Relaxed point defects in In2Al4O9 (P-3c1)

Each is one defect in a periodic cell, named by the atoms that it adds and removes. Nearby atoms may have rearranged, and its site needn't be the most stable one. Unless it was free, the lattice is the bulk crystal's, which may come from another functional.

One interstitial B atom (Al24BIn12O54), relaxed in r2SCAN with the lattice free:
91
Lattice="0 0.0001 -13.8555 7.5257 4.345 -13.8555 7.5257 -4.345 13.8555" pbc="T T T"
In 7.477 4.266 -25.742
O 8.566 2.74 -21.917
Al 10.022 2.894 -20.627
O 6.637 2.603 -19.692
In 7.54 4.32 -18.935
Al 2.581 1.419 -18.273
Al 7.494 1.533 -18.273
O 10.839 1.438 -17.355
O 8.352 2.914 -17.355
O 5.854 1.436 -17.327
Al 10.022 2.894 -16.5
O 4.139 1.709 -14.967
O 9.142 1.686 -14.973
O 6.464 2.738 -14.967
Al 2.524 1.422 -13.997
Al 12.495 1.434 -13.997
Al 7.52 1.482 -13.997
Al 10.022 2.894 -13.682
O 3.083 0.09 -12.772
O 11.063 1.615 -12.772
O 8.393 2.632 -12.772
O 13.103 0.107 -12.743
O 6.067 1.619 -12.743
O 8.124 0.15 -12.542
In 10.106 0.005 -11.887
In 4.956 0.067 -11.887
Al 7.542 1.403 -11.189
O 1.657 -0.025 -10.371
O 6.662 -0.009 -10.352
O 11.727 0.014 -10.376
O 4.138 1.466 -10.376
O 9.206 1.455 -10.371
O 6.674 2.858 -10.376
Al 10.022 2.894 -9.513
In 5.002 -0.003 -8.871
In 10.022 -0.001 -8.871
In 15.04 -0.004 -8.871
O 6.065 -1.611 -8.063
O 3.09 -0.114 -8.061
O 8.099 -0.117 -8.063
O 10.882 1.711 -8.061
O 11.086 -1.602 -8.039
O 13.121 -0.125 -8.039
O 5.857 1.719 -8.039
Al 7.515 1.437 -7.178
Al 7.513 -1.451 -6.788
Al 12.53 -1.451 -6.746
O 4.128 -1.749 -5.893
O 9.158 -1.689 -5.889
O 1.938 0.112 -5.893
O 6.897 0.093 -5.889
O 8.947 1.63 -5.893
O 11.966 0.109 -5.836
O 3.936 1.626 -5.836
In 4.971 -0.014 -5.079
In 10.028 0.032 -5.079
Al 12.464 1.386 -4.418
O 8.42 -2.967 -3.695
O 5.747 -1.479 -3.695
O 8.372 0.093 -3.695
Al 7.513 -1.451 -3.451
O 10.842 -1.458 -3.471
O 3.348 -0.015 -3.499
O 13.368 0.015 -3.471
Al 12.53 -1.451 -2.576
In 5.064 -0.02 -1.978
In 9.977 -0.045 -1.978
B 7.513 -1.451 -1.455
O 3.981 -1.608 -1.117
O 1.889 -0.086 -1.117
O 11.936 -0.109 -1.111
O 6.756 -2.612 -0.787
O 8.896 -1.526 -0.787
O 6.886 -0.215 -0.787
Al 12.53 -1.451 0.193
Al 7.513 -1.451 0.726
O 10.894 -1.734 1.113
O 8.594 -2.78 1.314
O 5.821 -1.722 1.314
Al 5.027 -2.853 2.666
Al 9.97 -2.903 2.666
O 6.69 -2.909 3.503
O 4.149 -1.437 3.485
O 9.187 -1.434 3.503
Al 12.53 -1.451 4.349
Al 7.513 -1.451 4.363
O 8.375 -2.625 5.793
Al 5.011 -2.893 6.677
Al 10.012 -2.897 6.677
O 6.484 -2.756 7.967
In 7.498 -4.288 11.878
